Relaxed crystal structures

Co2TiSn (Fm-3m), relaxed in PBE:
{"group": "Fm-3m", "cell": {"a": 6.09}, "sites": [["Co", "8c", 0.25, 0.25, 0.25], ["Ti", "4a", 0, 0, 0], ["Sn", "4b", 0.5, 0.5, 0.5]]}

Co2Pt5Sn (P4/mmm), relaxed in PBE:
{"group": "P4/mmm", "cell": {"a": 3.942, "c": 7.83}, "sites": [["Sn", "1a", 0, 0, 0], ["Pt", "1c", 0.5, 0.5, 0], ["Pt", "4i", 0, 0.5, 0.2755], ["Co", "1b", 0, 0, 0.5], ["Co", "1d", 0.5, 0.5, 0.5]]}

Co2Pd5Sn (P4/mmm), relaxed in PBE:
{"group": "P4/mmm", "cell": {"a": 3.95, "c": 7.673}, "sites": [["Sn", "1a", 0, 0, 0], ["Pd", "1c", 0.5, 0.5, 0], ["Pd", "4i", 0, 0.5, 0.2738], ["Co", "1b", 0, 0, 0.5], ["Co", "1d", 0.5, 0.5, 0.5]]}

Co5Pt13Sn2 (P4/mmm), relaxed in PBE:
{"group": "P4/mmm", "cell": {"a": 3.934, "c": 19.486}, "sites": [["Co", "1a", 0, 0, 0], ["Pt", "1c", 0.5, 0.5, 0], ["Pt", "4i", 0, 0.5, 0.0982], ["Sn", "2g", 0, 0, 0.2076], ["Pt", "2h", 0.5, 0.5, 0.2077], ["Pt", "4i", 0, 0.5, 0.3184], ["Co", "2g", 0, 0, 0.4095], ["Co", "2h", 0.5, 0.5, 0.4072], ["Pt", "2e", 0, 0.5, 0.5]]}

Co5Pt11Sn2 (Cmmm), relaxed in PBE:
{"group": "Cmmm", "cell": {"a": 3.946, "b": 34.751, "c": 3.935}, "sites": [["Co", "2a", 0, 0, 0], ["Pt", "2c", 0.5, 0, 0.5], ["Pt", "4j", 0, 0.0549, 0.5], ["Pt", "4i", 0.5, 0.0548, 0], ["Sn", "4i", 0, 0.1165, 0], ["Pt", "4j", 0.5, 0.1158, 0.5], ["Pt", "4j", 0, 0.1775, 0.5], ["Pt", "4i", 0.5, 0.1777, 0], ["Co", "4i", 0, 0.2293, 0], ["Co", "4j", 0.5, 0.2284, 0.5]]}

Rh2CoSn (Fm-3m), relaxed in PBE:
{"group": "Fm-3m", "cell": {"a": 6.215}, "sites": [["Rh", "8c", 0.25, 0.25, 0.25], ["Co", "4a", 0, 0, 0], ["Sn", "4b", 0.5, 0.5, 0.5]]}

Co5Pt13Sn2 (Cmmm), relaxed in PBE:
{"group": "Cmmm", "cell": {"a": 5.543, "b": 28.17, "c": 3.882}, "sites": [["Co", "2a", 0, 0, 0], ["Pt", "2b", 0.5, 0, 0], ["Pt", "8q", 0.2434, 0.0496, 0.5], ["Sn", "4i", 0.5, 0.1032, 0], ["Pt", "4i", 0, 0.1032, 0], ["Pt", "8q", 0.2434, 0.1573, 0.5], ["Co", "4i", 0, 0.203, 0], ["Pt", "4i", 0.5, 0.2084, 0], ["Co", "4f", 0.25, 0.25, 0.5]]}

Co5Pd13Sn2 (P4/mmm), relaxed in PBE:
{"group": "P4/mmm", "cell": {"a": 3.938, "c": 19.164}, "sites": [["Co", "1a", 0, 0, 0], ["Pd", "1c", 0.5, 0.5, 0], ["Pd", "4i", 0, 0.5, 0.0998], ["Co", "2g", 0, 0, 0.1906], ["Co", "2h", 0.5, 0.5, 0.1907], ["Pd", "4i", 0, 0.5, 0.2817], ["Sn", "2g", 0, 0, 0.3916], ["Pd", "2h", 0.5, 0.5, 0.3916], ["Pd", "2e", 0, 0.5, 0.5]]}
